Relaxed surfaces of Gd5Ru2O12 (C2/m)

Miller indices refer to the conventional cell with roughly a = 12.4 Å, b = 5.8 Å, c = 7.4 Å, beta = 107.5°. A slab's termination, or an adsorbate's site, needn't be the most stable one. Unless it was free, the lattice is the bulk crystal's, which may come from another functional.

A (11-2) slab with OH added as an adsorbate (20 Gd, 1 H, 49 O and 8 Ru atoms, net moment 1 μB), relaxed in r2SCAN with the first 20 atoms held:
78
Lattice="6.8841 0 0 0.0859 11.9569 0 0 0 27.1759" pbc="T T F"
O 5.878 10.029 6.481
O 6.52 7.295 6.84
O 3.204 9.234 6.825
O 2.925 1.406 6.986
O 6.582 3.269 7.027
Ru 4.911 8.342 6.98
O 3.907 6.666 7.105
Gd 2.441 11.276 7.609
Gd 5.073 1.724 7.659
Gd 1.861 3.309 7.674
Gd 5.699 5.257 7.729
Gd 1.824 7.499 7.72
O 0.133 0.201 8.074
Ru 6.115 10.405 8.338
O 4.109 3.607 8.438
O 1.062 5.401 8.409
O 0.953 9.526 8.461
O 4.48 11.457 8.493
O 5.141 8.737 8.817
O 1.376 2.375 9.589
O 5.579 1.613 9.944
O 2.142 11.623 9.938
Ru 0.42 0.7 10.022
O 5.461 5.703 9.959
O 2.294 7.535 9.962
O 6.414 10.955 10.341
Gd 4.72 3.622 10.679
Gd 0.767 5.906 10.669
Gd 4.489 7.693 10.778
Gd 1.341 9.481 10.825
Gd 4.274 11.77 10.875
O 2.595 4.463 11.232
Ru 1.585 2.714 11.516
O 6.698 7.848 11.519
O 3.303 1.836 11.584
O 6.858 3.776 11.574
O 3.533 9.676 11.551
O 0.615 1.049 11.959
O 3.869 6.645 12.72
O 4.513 3.929 13.094
O 1.187 5.866 13.086
O 1.047 9.979 13.118
Ru 2.899 4.981 13.156
O 4.766 11.809 13.15
O 1.892 3.238 13.44
Gd 0.315 7.89 13.79
Gd 3.235 10.182 13.836
Gd 3.723 1.793 13.988
Gd 6.65 4.077 13.982
Gd 6.958 11.941 13.955
O 5.065 8.724 14.333
O 2.211 0.159 14.701
O 5.904 2.005 14.703
O 5.791 6.094 14.719
Ru 4.075 7.006 14.652
O 2.442 8.038 14.727
O 3.117 5.335 15.078
O 6.315 10.881 15.911
O 0.379 4.102 16.226
O 0.101 8.179 16.176
O 3.619 10.12 16.204
O 3.428 2.306 16.256
Ru 5.361 9.265 16.329
O 4.369 7.517 16.592
Gd 2.698 0.192 16.937
Gd 5.659 2.458 16.932
Gd 2.627 4.395 16.997
Gd 6.309 5.976 17.011
Gd 2.13 8.393 17.062
O 0.606 1.054 17.427
O 4.786 4.447 17.631
O 1.571 6.3 17.687
O 4.871 0.424 17.813
O 1.408 10.439 17.874
Ru 6.616 11.425 17.913
O 5.603 9.65 18.107
O 6.758 11.694 19.792
H 0.645 11.186 20.081

A (11-2) slab with OH added as an adsorbate (20 Gd, 1 H, 49 O and 8 Ru atoms, net moment 1 μB), relaxed in r2SCAN with the first 20 atoms held:
78
Lattice="6.8841 0 0 0.0859 11.9569 0 0 0 27.1759" pbc="T T F"
O 5.878 10.029 6.481
O 6.52 7.295 6.84
O 3.204 9.234 6.825
O 2.925 1.406 6.986
O 6.582 3.269 7.027
Ru 4.911 8.342 6.98
O 3.907 6.666 7.105
Gd 2.441 11.276 7.609
Gd 5.073 1.724 7.659
Gd 1.861 3.309 7.674
Gd 5.699 5.257 7.729
Gd 1.824 7.499 7.72
O 0.133 0.201 8.074
Ru 6.115 10.405 8.338
O 4.109 3.607 8.438
O 1.062 5.401 8.409
O 0.953 9.526 8.461
O 4.48 11.457 8.493
O 5.141 8.737 8.817
O 1.376 2.375 9.589
O 5.579 1.612 9.944
O 2.142 11.623 9.938
Ru 0.42 0.7 10.022
O 5.46 5.701 9.96
O 2.293 7.535 9.962
O 6.414 10.955 10.341
Gd 4.719 3.621 10.68
Gd 0.766 5.905 10.669
Gd 4.488 7.691 10.777
Gd 1.34 9.48 10.824
Gd 4.273 11.769 10.874
O 2.595 4.462 11.233
Ru 1.585 2.714 11.517
O 6.697 7.847 11.518
O 3.302 1.835 11.584
O 6.857 3.775 11.573
O 3.532 9.675 11.55
O 0.614 1.048 11.96
O 3.87 6.646 12.722
O 4.512 3.927 13.095
O 1.186 5.864 13.086
O 1.045 9.978 13.119
Ru 2.898 4.98 13.157
O 4.764 11.807 13.152
O 1.892 3.238 13.441
Gd 0.313 7.888 13.79
Gd 3.235 10.181 13.836
Gd 3.721 1.791 13.991
Gd 6.65 4.075 13.983
Gd 6.957 11.94 13.954
O 5.063 8.722 14.332
O 2.209 0.155 14.704
O 5.903 2.002 14.705
O 5.79 6.089 14.72
Ru 4.074 7.005 14.652
O 2.439 8.034 14.729
O 3.116 5.335 15.08
O 6.312 10.874 15.911
O 0.377 4.097 16.226
O 0.097 8.176 16.177
O 3.618 10.116 16.207
O 3.425 2.302 16.256
Ru 5.361 9.264 16.331
O 4.365 7.512 16.593
Gd 2.695 0.188 16.937
Gd 5.657 2.455 16.93
Gd 2.624 4.393 16.995
Gd 6.305 5.973 17.008
Gd 2.129 8.388 17.058
O 0.599 1.044 17.432
O 4.783 4.443 17.63
O 1.568 6.296 17.683
O 4.868 0.42 17.811
O 1.402 10.431 17.877
Ru 6.61 11.415 17.919
O 5.598 9.639 18.111
O 6.732 11.672 19.801
H 0.585 11.13 20.109

A (11-2) slab with O added as an adsorbate (20 Gd, 49 O and 8 Ru atoms, net moment 2 μB), relaxed in r2SCAN with the first 20 atoms held:
77
Lattice="6.8841 0 0 0.0859 11.9569 0 0 0 27.1759" pbc="T T F"
O 5.878 10.029 6.481
O 6.52 7.295 6.84
O 3.204 9.234 6.825
O 2.925 1.406 6.986
O 6.582 3.269 7.027
Ru 4.911 8.342 6.98
O 3.907 6.666 7.105
Gd 2.441 11.276 7.609
Gd 5.073 1.724 7.659
Gd 1.861 3.309 7.674
Gd 5.699 5.257 7.729
Gd 1.824 7.499 7.72
O 0.133 0.201 8.074
Ru 6.115 10.405 8.338
O 4.109 3.607 8.438
O 1.062 5.401 8.409
O 0.953 9.526 8.461
O 4.48 11.457 8.493
O 5.141 8.737 8.817
O 1.376 2.375 9.589
O 5.579 1.613 9.943
O 2.142 11.622 9.936
Ru 0.419 0.701 10.018
O 5.461 5.701 9.962
O 2.293 7.533 9.964
O 6.414 10.956 10.342
Gd 4.72 3.622 10.683
Gd 0.766 5.905 10.673
Gd 4.487 7.687 10.785
Gd 1.344 9.477 10.826
Gd 4.268 11.768 10.872
O 2.598 4.468 11.239
Ru 1.589 2.719 11.517
O 6.695 7.846 11.524
O 3.302 1.839 11.585
O 6.858 3.777 11.578
O 3.537 9.671 11.555
O 0.616 1.052 11.95
O 3.874 6.645 12.741
O 4.513 3.92 13.104
O 1.187 5.863 13.096
O 1.059 9.973 13.111
O 4.744 11.819 13.141
Ru 2.901 4.98 13.164
O 1.893 3.234 13.444
Gd 0.309 7.889 13.8
Gd 3.233 10.181 13.849
Gd 6.954 11.939 13.917
Gd 3.718 1.789 14
Gd 6.653 4.072 13.988
O 5.043 8.704 14.362
O 2.194 0.162 14.725
O 5.908 1.993 14.712
O 5.789 6.076 14.733
Ru 4.069 6.997 14.683
O 2.43 8.022 14.74
O 3.116 5.317 15.093
O 6.241 10.804 15.72
O 0.396 4.07 16.241
O 0.091 8.166 16.177
O 3.574 10.108 16.23
O 3.434 2.267 16.299
Ru 5.379 9.315 16.307
O 4.362 7.517 16.614
Gd 2.697 0.162 16.947
Gd 5.678 2.426 16.932
Gd 2.637 4.392 17.009
Gd 6.304 5.963 17.008
Gd 2.105 8.385 17.056
O 0.568 0.966 17.649
O 4.798 4.415 17.64
O 1.566 6.29 17.689
O 4.955 0.391 17.85
O 1.333 10.482 17.871
O 5.677 9.788 18.09
Ru 6.635 11.434 18.421
O 6.703 11.578 20.058

A (11-2) slab with O added as an adsorbate (20 Gd, 49 O and 8 Ru atoms, net moment 4 μB), relaxed in r2SCAN with the first 20 atoms held:
77
Lattice="6.8841 0 0 0.0859 11.9569 0 0 0 27.1759" pbc="T T F"
O 5.878 10.029 6.481
O 6.52 7.295 6.84
O 3.204 9.234 6.825
O 2.925 1.406 6.986
O 6.582 3.269 7.027
Ru 4.911 8.342 6.98
O 3.907 6.666 7.105
Gd 2.441 11.276 7.609
Gd 5.073 1.724 7.659
Gd 1.861 3.309 7.674
Gd 5.699 5.257 7.729
Gd 1.824 7.499 7.72
O 0.133 0.201 8.074
Ru 6.115 10.405 8.338
O 4.109 3.607 8.438
O 1.062 5.401 8.409
O 0.953 9.526 8.461
O 4.48 11.457 8.493
O 5.141 8.737 8.817
O 1.376 2.375 9.589
O 5.579 1.613 9.944
O 2.142 11.623 9.938
Ru 0.419 0.7 10.023
O 5.461 5.702 9.96
O 2.294 7.535 9.962
O 6.413 10.955 10.343
Gd 4.719 3.622 10.678
Gd 0.768 5.905 10.668
Gd 4.487 7.691 10.78
Gd 1.342 9.48 10.824
Gd 4.27 11.769 10.872
O 2.596 4.463 11.233
Ru 1.587 2.712 11.517
O 6.697 7.848 11.517
O 3.304 1.836 11.584
O 6.859 3.776 11.573
O 3.533 9.675 11.555
O 0.613 1.048 11.96
O 3.874 6.646 12.725
O 4.515 3.924 13.095
O 1.187 5.865 13.087
O 1.05 9.977 13.118
Ru 2.9 4.981 13.156
O 4.75 11.815 13.152
O 1.896 3.236 13.441
Gd 0.302 7.891 13.788
Gd 3.233 10.181 13.843
Gd 3.73 1.8 13.989
Gd 6.657 4.079 13.972
Gd 6.94 11.918 13.954
O 5.047 8.718 14.337
O 2.197 0.174 14.719
O 5.92 2.002 14.707
O 5.789 6.084 14.718
Ru 4.073 7.002 14.663
O 2.428 8.028 14.727
O 3.12 5.328 15.083
O 6.279 10.849 15.863
O 0.402 4.094 16.221
O 0.083 8.167 16.169
O 3.588 10.115 16.22
O 3.451 2.293 16.275
Ru 5.364 9.292 16.325
O 4.346 7.496 16.599
Gd 2.693 0.215 16.914
Gd 5.716 2.466 16.919
Gd 2.643 4.398 17.002
Gd 6.306 5.978 16.998
Gd 2.118 8.376 17.025
O 0.632 1.072 17.646
O 4.807 4.43 17.628
O 1.571 6.298 17.675
O 4.976 0.407 17.768
O 1.332 10.504 17.777
O 5.647 9.738 18.082
Ru 6.641 11.446 18.208
O 6.669 11.494 19.896

A (11-2) slab (20 Gd, 48 O and 8 Ru atoms, net moment 6 μB), relaxed in r2SCAN with the first 20 atoms held:
76
Lattice="6.8841 0 0 0.0859 11.9569 0 0 0 27.1759" pbc="T T F"
O 5.878 10.029 6.481
O 6.52 7.295 6.84
O 3.204 9.234 6.825
O 2.925 1.406 6.986
O 6.582 3.269 7.027
Ru 4.911 8.342 6.98
O 3.907 6.666 7.105
Gd 2.441 11.276 7.609
Gd 5.073 1.724 7.659
Gd 1.861 3.309 7.674
Gd 5.699 5.257 7.729
Gd 1.824 7.499 7.72
O 0.133 0.201 8.074
Ru 6.115 10.405 8.338
O 4.109 3.607 8.438
O 1.062 5.401 8.409
O 0.953 9.526 8.461
O 4.48 11.457 8.493
O 5.141 8.737 8.817
O 1.376 2.375 9.589
O 5.579 1.613 9.944
O 2.143 11.624 9.937
Ru 0.42 0.7 10.021
O 5.46 5.701 9.961
O 2.294 7.534 9.962
O 6.414 10.955 10.341
Gd 4.72 3.621 10.681
Gd 0.766 5.903 10.668
Gd 4.488 7.692 10.78
Gd 1.343 9.48 10.823
Gd 4.272 11.77 10.875
O 2.595 4.462 11.235
Ru 1.586 2.713 11.517
O 6.699 7.846 11.516
O 3.534 9.675 11.55
O 3.301 1.836 11.585
O 6.857 3.774 11.576
O 0.614 1.048 11.958
O 3.866 6.639 12.721
O 4.511 3.921 13.101
O 1.184 5.86 13.088
O 1.05 9.982 13.114
Ru 2.896 4.975 13.158
O 4.759 11.815 13.151
O 1.89 3.233 13.443
Gd 0.313 7.887 13.786
Gd 3.231 10.189 13.84
Gd 6.962 11.944 13.943
Gd 3.721 1.792 14.003
Gd 6.65 4.073 13.986
O 5.049 8.706 14.32
O 2.207 0.163 14.732
O 5.912 1.998 14.723
O 5.784 6.085 14.72
Ru 4.064 6.998 14.653
O 2.435 8.033 14.727
O 3.109 5.326 15.083
O 6.276 10.825 15.833
O 0.386 4.106 16.233
O 0.096 8.168 16.163
O 3.606 10.114 16.197
O 3.442 2.31 16.269
Ru 5.355 9.26 16.295
O 4.353 7.51 16.599
Gd 5.665 2.474 16.948
Gd 2.753 0.19 16.978
Gd 2.626 4.404 17.004
Gd 6.307 5.984 17.005
Gd 2.118 8.407 17.062
O 0.638 1.066 17.571
O 4.789 4.451 17.647
O 1.566 6.309 17.694
O 4.907 0.491 17.92
O 1.462 10.474 17.946
Ru 6.649 11.428 17.954
O 5.655 9.717 18.073

A (11-2) slab with O2H added as an adsorbate (20 Gd, 1 H, 50 O and 8 Ru atoms, net moment 1 μB), relaxed in r2SCAN with the first 20 atoms held:
79
Lattice="6.8841 0 0 0.0859 11.9569 0 0 0 27.1759" pbc="T T F"
O 5.878 10.029 6.481
O 6.52 7.295 6.84
O 3.204 9.234 6.825
O 2.925 1.406 6.986
O 6.582 3.269 7.027
Ru 4.911 8.342 6.98
O 3.907 6.666 7.105
Gd 2.441 11.276 7.609
Gd 5.073 1.724 7.659
Gd 1.861 3.309 7.674
Gd 5.699 5.257 7.729
Gd 1.824 7.499 7.72
O 0.133 0.201 8.074
Ru 6.115 10.405 8.338
O 4.109 3.607 8.438
O 1.062 5.401 8.409
O 0.953 9.526 8.461
O 4.48 11.457 8.493
O 5.141 8.737 8.817
O 1.376 2.375 9.589
O 5.579 1.613 9.943
O 2.141 11.621 9.937
Ru 0.42 0.702 10.016
O 5.46 5.702 9.961
O 2.291 7.534 9.966
O 6.415 10.956 10.342
Gd 4.72 3.622 10.683
Gd 0.764 5.907 10.675
Gd 4.486 7.687 10.783
Gd 1.341 9.476 10.83
Gd 4.267 11.766 10.873
O 2.599 4.472 11.239
Ru 1.59 2.724 11.515
O 6.694 7.846 11.531
O 3.301 1.838 11.581
O 6.858 3.779 11.575
O 3.533 9.668 11.559
O 0.618 1.058 11.948
O 3.88 6.65 12.741
O 4.511 3.924 13.1
O 1.188 5.867 13.097
O 1.053 9.969 13.119
O 4.757 11.802 13.138
Ru 2.903 4.986 13.167
O 1.892 3.24 13.443
Gd 0.312 7.89 13.81
Gd 3.245 10.169 13.853
Gd 6.964 11.951 13.895
Gd 3.709 1.778 13.994
Gd 6.647 4.066 13.994
O 5.067 8.719 14.392
O 2.199 0.137 14.698
O 5.89 1.99 14.697
O 5.8 6.081 14.739
Ru 4.089 7.005 14.68
O 2.442 8.024 14.747
O 3.121 5.329 15.092
O 6.259 10.905 15.806
O 0.362 4.059 16.237
O 0.091 8.18 16.206
O 3.629 10.099 16.243
O 3.392 2.274 16.258
Ru 5.381 9.29 16.392
O 4.387 7.507 16.615
Gd 2.617 0.158 16.947
Gd 5.633 2.393 16.927
Gd 2.614 4.359 16.99
Gd 6.291 5.941 17.028
Gd 2.147 8.33 17.063
O 0.501 0.937 17.409
O 4.772 4.4 17.644
O 4.792 0.327 17.747
O 1.552 6.25 17.697
O 1.306 10.328 17.705
Ru 6.501 11.242 17.762
O 5.536 9.536 18.251
O 6.758 11.623 19.64
O 1.238 11.954 19.911
H 1.098 0.141 20.867

A (11-2) slab with O2H added as an adsorbate (20 Gd, 1 H, 50 O and 8 Ru atoms, net moment 1 μB), relaxed in r2SCAN with the first 20 atoms held:
79
Lattice="6.8841 0 0 0.0859 11.9569 0 0 0 27.1759" pbc="T T F"
O 5.878 10.029 6.481
O 6.52 7.295 6.84
O 3.204 9.234 6.825
O 2.925 1.406 6.986
O 6.582 3.269 7.027
Ru 4.911 8.342 6.98
O 3.907 6.666 7.105
Gd 2.441 11.276 7.609
Gd 5.073 1.724 7.659
Gd 1.861 3.309 7.674
Gd 5.699 5.257 7.729
Gd 1.824 7.499 7.72
O 0.133 0.201 8.074
Ru 6.115 10.405 8.338
O 4.109 3.607 8.438
O 1.062 5.401 8.409
O 0.953 9.526 8.461
O 4.48 11.457 8.493
O 5.141 8.737 8.817
O 1.376 2.375 9.589
O 5.58 1.613 9.943
O 2.142 11.62 9.937
Ru 0.421 0.702 10.013
O 5.461 5.7 9.962
O 2.291 7.531 9.967
O 6.415 10.957 10.342
Gd 4.722 3.622 10.686
Gd 0.765 5.905 10.679
Gd 4.487 7.68 10.784
Gd 1.34 9.472 10.828
Gd 4.268 11.768 10.87
O 2.601 4.474 11.245
Ru 1.592 2.727 11.516
O 6.693 7.841 11.535
O 3.303 1.839 11.582
O 6.859 3.777 11.581
O 3.539 9.665 11.553
O 0.62 1.06 11.942
O 3.878 6.65 12.75
O 4.514 3.925 13.106
O 1.186 5.864 13.105
O 1.06 9.961 13.109
O 4.765 11.799 13.134
Ru 2.902 4.985 13.174
O 1.893 3.239 13.447
Gd 0.314 7.887 13.818
Gd 3.251 10.155 13.835
Gd 6.882 0.004 13.876
Gd 3.721 1.784 13.997
Gd 6.647 4.057 14.015
O 5.069 8.703 14.404
O 2.208 0.13 14.661
O 5.891 1.983 14.709
Ru 4.084 6.995 14.694
O 5.793 6.073 14.755
O 2.439 8.02 14.756
O 3.113 5.32 15.101
O 6.33 10.81 15.744
O 0.083 8.157 16.225
O 3.637 10.088 16.224
O 3.381 2.275 16.263
O 0.348 4.049 16.261
Ru 5.384 9.285 16.396
O 4.38 7.505 16.629
Gd 2.588 0.14 16.887
Gd 5.623 2.383 16.975
Gd 2.605 4.355 17.003
Gd 6.281 5.933 17.05
Gd 2.139 8.329 17.081
O 0.482 0.895 17.309
O 4.76 0.268 17.626
O 4.756 4.397 17.668
O 1.546 6.248 17.707
O 1.316 10.327 17.743
Ru 6.47 11.219 17.697
O 5.536 9.523 18.257
O 6.657 11.759 19.562
O 6.179 1.174 19.762
H 5.391 1.038 20.305

A (11-2) slab with O2H added as an adsorbate (20 Gd, 1 H, 50 O and 8 Ru atoms, net moment 1 μB), relaxed in r2SCAN with the first 20 atoms held:
79
Lattice="6.8841 0 0 0.0859 11.9569 0 0 0 27.1759" pbc="T T F"
O 5.878 10.029 6.481
O 6.52 7.295 6.84
O 3.204 9.234 6.825
O 2.925 1.406 6.986
O 6.582 3.269 7.027
Ru 4.911 8.342 6.98
O 3.907 6.666 7.105
Gd 2.441 11.276 7.609
Gd 5.073 1.724 7.659
Gd 1.861 3.309 7.674
Gd 5.699 5.257 7.729
Gd 1.824 7.499 7.72
O 0.133 0.201 8.074
Ru 6.115 10.405 8.338
O 4.109 3.607 8.438
O 1.062 5.401 8.409
O 0.953 9.526 8.461
O 4.48 11.457 8.493
O 5.141 8.737 8.817
O 1.376 2.375 9.589
O 5.579 1.612 9.943
O 2.141 11.621 9.938
Ru 0.419 0.701 10.021
O 5.462 5.703 9.96
O 2.293 7.536 9.963
O 6.413 10.955 10.343
Gd 4.721 3.623 10.679
Gd 0.769 5.906 10.671
Gd 4.489 7.69 10.783
Gd 1.34 9.477 10.828
Gd 4.267 11.765 10.872
O 2.599 4.464 11.232
Ru 1.589 2.716 11.515
O 6.699 7.846 11.527
O 3.303 1.834 11.58
O 6.861 3.778 11.573
O 3.529 9.672 11.559
O 0.613 1.053 11.955
O 3.883 6.643 12.727
O 4.518 3.921 13.093
O 1.194 5.866 13.09
O 1.046 9.97 13.128
O 4.75 11.805 13.149
Ru 2.905 4.98 13.158
O 1.897 3.235 13.441
Gd 0.311 7.889 13.805
Gd 3.236 10.173 13.851
Gd 6.943 11.933 13.927
Gd 3.726 1.789 13.987
Gd 6.656 4.077 13.977
O 5.058 8.714 14.344
O 2.185 0.16 14.694
O 5.913 2.003 14.693
O 5.813 6.09 14.733
Ru 4.087 7 14.663
O 2.443 8.022 14.742
O 3.132 5.321 15.085
O 6.259 10.999 15.916
O 0.388 4.07 16.228
O 0.103 8.229 16.202
O 3.61 10.13 16.232
O 3.454 2.251 16.263
Ru 5.355 9.283 16.347
O 4.379 7.493 16.596
Gd 2.579 0.213 16.914
Gd 5.716 2.431 16.916
Gd 2.642 4.364 16.991
Gd 6.306 5.967 17.013
Gd 2.171 8.332 17.062
O 0.554 0.996 17.511
O 4.807 4.411 17.613
O 1.58 6.261 17.663
O 1.383 10.357 17.865
Ru 6.6 11.204 17.877
O 4.755 0.423 18.052
O 5.538 9.599 18.234
H 4.797 0.507 19.04
O 6.763 11.559 19.843
O 5.771 0.317 20.428

A (11-2) slab with O2H added as an adsorbate (20 Gd, 1 H, 50 O and 8 Ru atoms, net moment 1 μB), relaxed in r2SCAN with the first 20 atoms held:
79
Lattice="6.8841 0 0 0.0859 11.9569 0 0 0 27.1759" pbc="T T F"
O 5.878 10.029 6.481
O 6.52 7.295 6.84
O 3.204 9.234 6.825
O 2.925 1.406 6.986
O 6.582 3.269 7.027
Ru 4.911 8.342 6.98
O 3.907 6.666 7.105
Gd 2.441 11.276 7.609
Gd 5.073 1.724 7.659
Gd 1.861 3.309 7.674
Gd 5.699 5.257 7.729
Gd 1.824 7.499 7.72
O 0.133 0.201 8.074
Ru 6.115 10.405 8.338
O 4.109 3.607 8.438
O 1.062 5.401 8.409
O 0.953 9.526 8.461
O 4.48 11.457 8.493
O 5.141 8.737 8.817
O 1.376 2.375 9.589
O 5.579 1.612 9.944
O 2.142 11.623 9.938
Ru 0.42 0.7 10.023
O 5.46 5.703 9.96
O 2.292 7.536 9.963
O 6.414 10.955 10.341
Gd 4.719 3.622 10.679
Gd 0.766 5.906 10.669
Gd 4.487 7.693 10.778
Gd 1.34 9.481 10.826
Gd 4.273 11.769 10.875
O 2.594 4.463 11.233
Ru 1.585 2.714 11.516
O 6.697 7.848 11.52
O 3.302 1.835 11.583
O 6.857 3.776 11.573
O 3.53 9.675 11.552
O 0.614 1.049 11.961
O 3.869 6.647 12.723
O 4.512 3.929 13.093
O 1.185 5.865 13.087
O 1.045 9.979 13.123
Ru 2.898 4.98 13.157
O 4.766 11.807 13.152
O 1.892 3.238 13.441
Gd 0.311 7.89 13.792
Gd 3.234 10.181 13.839
Gd 3.724 1.791 13.987
Gd 6.65 4.078 13.981
Gd 6.959 11.943 13.958
O 5.06 8.724 14.334
O 2.212 0.156 14.704
O 5.904 2.005 14.699
O 5.791 6.092 14.722
Ru 4.073 7.004 14.652
O 2.437 8.032 14.734
O 3.117 5.332 15.08
O 6.293 10.888 15.917
O 0.379 4.098 16.223
O 0.094 8.187 16.181
O 3.61 10.118 16.214
O 3.436 2.293 16.254
Ru 5.35 9.261 16.335
O 4.364 7.51 16.595
Gd 2.69 0.202 16.94
Gd 5.671 2.457 16.927
Gd 2.625 4.386 16.996
Gd 6.305 5.972 17.01
Gd 2.131 8.376 17.064
O 0.6 1.053 17.401
O 4.784 4.442 17.62
O 1.572 6.291 17.673
O 4.854 0.446 17.913
O 1.393 10.428 17.863
Ru 6.63 11.397 17.904
O 5.595 9.636 18.112
H 5.143 0.762 19.596
O 6.802 11.738 19.776
O 5.844 0.756 20.299
